Relaxed structures: P4/nmm LaOCl(001) on P4/nmm ThOSe(001)

1 cell of LaOCl(001) on 1 of ThOSe(001), with [010] along [100]; the film is strained by −1.7% and −1.7% in the plane and +2.1% along its normal. The learned potential PET-MAD placed the film on the substrate, for up to three pairs of terminations. DFT then relaxed up to 6 Å on each side of the interface, with the rest of the substrate held and the rest of the film rigid, and the same atoms of each slab alone.

The interface (6 Cl, 6 La, 14 O, 8 Se and 8 Th atoms), relaxed in r2SCAN+rVV10:
42
Lattice="4.0301 0 0 0 4.0301 0 0 0 61.44" pbc="T T F"
Se 2.012 0.003 6.961
Th 0 2.014 8.245
O 2.018 2.016 9.541
O 0.004 4.029 9.54
Th 2.015 0.001 10.862
Se 0 2.015 12.07
Se 2.015 0 14.012
Th 0 2.015 15.236
O 0 0 16.562
O 2.015 2.015 16.562
Th 2.015 0 17.888
Se 0 2.015 19.111
Se 2.015 0 21.053
Th 0 2.015 22.277
O 0 0 23.603
O 2.015 2.015 23.603
Th 2.015 0 24.929
Se 0 2.015 26.153
Se 2.015 0 28.095
Th 4.029 2.015 29.317
O 4.03 0 30.637
O 2.014 2.015 30.637
Th 2.014 0 31.96
Se 4.029 2.015 33.177
Cl 2.014 4.029 35.101
La 4.028 2.013 36.46
O 2.013 2.013 37.703
O 4.028 4.028 37.703
La 2.013 4.028 38.949
Cl 4.028 2.013 40.299
Cl 2.013 4.027 42.144
La 4.028 2.012 43.494
O 2.013 2.014 44.736
O 4.028 4.027 44.738
La 2.013 4.028 45.981
Cl 4.028 2.013 47.332
Cl 2.013 4.027 49.177
La 0 2.013 50.544
O 2.018 2.013 51.785
O 0.003 4.028 51.786
La 2.015 4.027 53.03
Cl 4.029 2.013 54.468

The strained slab of P4/nmm LaOCl(001) alone (6 Cl, 6 La and 6 O atoms), relaxed in r2SCAN+rVV10:
18
Lattice="4.0301 0 0 0 4.0301 0 0 0 33.6" pbc="T T F"
Cl 2.008 4.023 7.095
La 4.023 2.008 8.518
O 2.009 2.008 9.762
O 4.024 4.023 9.763
La 2.009 4.023 11.007
Cl 4.023 2.007 12.363
Cl 2.008 4.022 14.207
La 4.023 2.007 15.557
O 2.008 2.008 16.799
O 4.023 4.021 16.801
La 2.008 4.023 18.045
Cl 4.023 2.007 19.396
Cl 2.008 4.022 21.241
La 4.026 2.008 22.608
O 2.013 2.007 23.848
O 4.028 4.022 23.849
La 2.01 4.022 25.094
Cl 4.025 2.008 26.531
